Relaxed structures from a DFT study of Ru(EtCp)2 adsorbed on Ru(0001) precovered with 10.1 H per nm²

They can include metastable forms and reference structures, such as a clean host or a free molecule. Learned potentials proposed many of the starting structures, and made any amorphous part.

A slab (H16Ru100), relaxed in rev-vdW-DF2 with the first 50 atoms held:
116
Lattice="13.5531 0 0 -6.7765 11.7373 0 0 0 27.5" pbc="T T F"
Ru 0 1.565 6
Ru 2.711 1.565 6
Ru 5.421 1.565 6
Ru 8.132 1.565 6
Ru 10.842 1.565 6
Ru -1.355 3.912 6
Ru 1.355 3.912 6
Ru 4.066 3.912 6
Ru 6.777 3.912 6
Ru 9.487 3.912 6
Ru -2.711 6.26 6
Ru 0 6.26 6
Ru 2.711 6.26 6
Ru 5.421 6.26 6
Ru 8.132 6.26 6
Ru -4.066 8.607 6
Ru -1.355 8.607 6
Ru 1.355 8.607 6
Ru 4.066 8.607 6
Ru 6.776 8.607 6
Ru -5.421 10.955 6
Ru -2.711 10.955 6
Ru 0 10.955 6
Ru 2.711 10.955 6
Ru 5.421 10.955 6
Ru 1.355 0.782 8.138
Ru 4.066 0.782 8.138
Ru 6.777 0.782 8.138
Ru 9.487 0.782 8.138
Ru 12.198 0.782 8.138
Ru 0 3.13 8.138
Ru 2.711 3.13 8.138
Ru 5.421 3.13 8.138
Ru 8.132 3.13 8.138
Ru 10.843 3.13 8.138
Ru -1.355 5.477 8.138
Ru 1.355 5.477 8.138
Ru 4.066 5.477 8.138
Ru 6.777 5.477 8.138
Ru 9.487 5.477 8.138
Ru -2.711 7.825 8.138
Ru 0 7.825 8.138
Ru 2.711 7.825 8.138
Ru 5.421 7.825 8.138
Ru 8.132 7.825 8.138
Ru -4.066 10.172 8.138
Ru -1.355 10.172 8.138
Ru 1.355 10.172 8.138
Ru 4.066 10.172 8.138
Ru 6.777 10.172 8.138
Ru 0.002 1.565 10.261
Ru 2.711 1.567 10.267
Ru 5.425 1.564 10.263
Ru 8.135 1.57 10.258
Ru 10.839 1.563 10.267
Ru -1.354 3.912 10.266
Ru 1.359 3.909 10.261
Ru 4.072 3.913 10.26
Ru 6.77 3.914 10.261
Ru 9.484 3.911 10.262
Ru -2.71 6.26 10.268
Ru 0.004 6.258 10.269
Ru 2.716 6.257 10.258
Ru 5.423 6.259 10.27
Ru 8.131 6.258 10.257
Ru -4.065 8.609 10.269
Ru -1.353 8.605 10.271
Ru 1.359 8.607 10.272
Ru 4.071 8.604 10.255
Ru 6.774 8.607 10.257
Ru -5.421 10.954 10.268
Ru -2.712 10.955 10.269
Ru 0.002 10.953 10.266
Ru 2.714 10.951 10.262
Ru 5.424 10.957 10.252
Ru 6.792 0.795 12.34
Ru 5.42 3.135 12.324
Ru 8.096 3.138 12.342
Ru 2.747 3.151 12.344
Ru 4.081 5.468 12.325
Ru 6.768 5.471 12.323
Ru 5.423 7.815 12.326
Ru 1.38 0.79 12.393
Ru 4.082 0.815 12.364
Ru 9.446 0.776 12.367
Ru 12.198 0.765 12.385
Ru 0.018 3.141 12.39
Ru 10.826 3.137 12.391
Ru -1.356 5.483 12.392
Ru 1.391 5.474 12.362
Ru 9.457 5.474 12.361
Ru -2.712 7.824 12.391
Ru 0.01 7.82 12.393
Ru 2.745 7.803 12.362
Ru 8.1 7.807 12.36
Ru 6.757 10.142 12.361
Ru -4.061 10.169 12.39
Ru -1.336 10.185 12.393
Ru 1.357 10.194 12.367
Ru 4.071 10.155 12.361
H 2.712 0.025 13.428
H 5.444 0.049 13.423
H 9.44 2.347 13.414
H 12.193 2.342 13.406
H 1.376 2.36 13.42
H 0.02 4.685 13.422
H 10.817 4.683 13.422
H -1.357 7.038 13.437
H 1.411 7.021 13.425
H 9.428 7.018 13.42
H -2.71 9.392 13.429
H 0.009 9.41 13.432
H 2.761 9.383 13.417
H 8.079 9.359 13.419
H 4.062 11.72 13.405
H 6.76 11.723 13.408
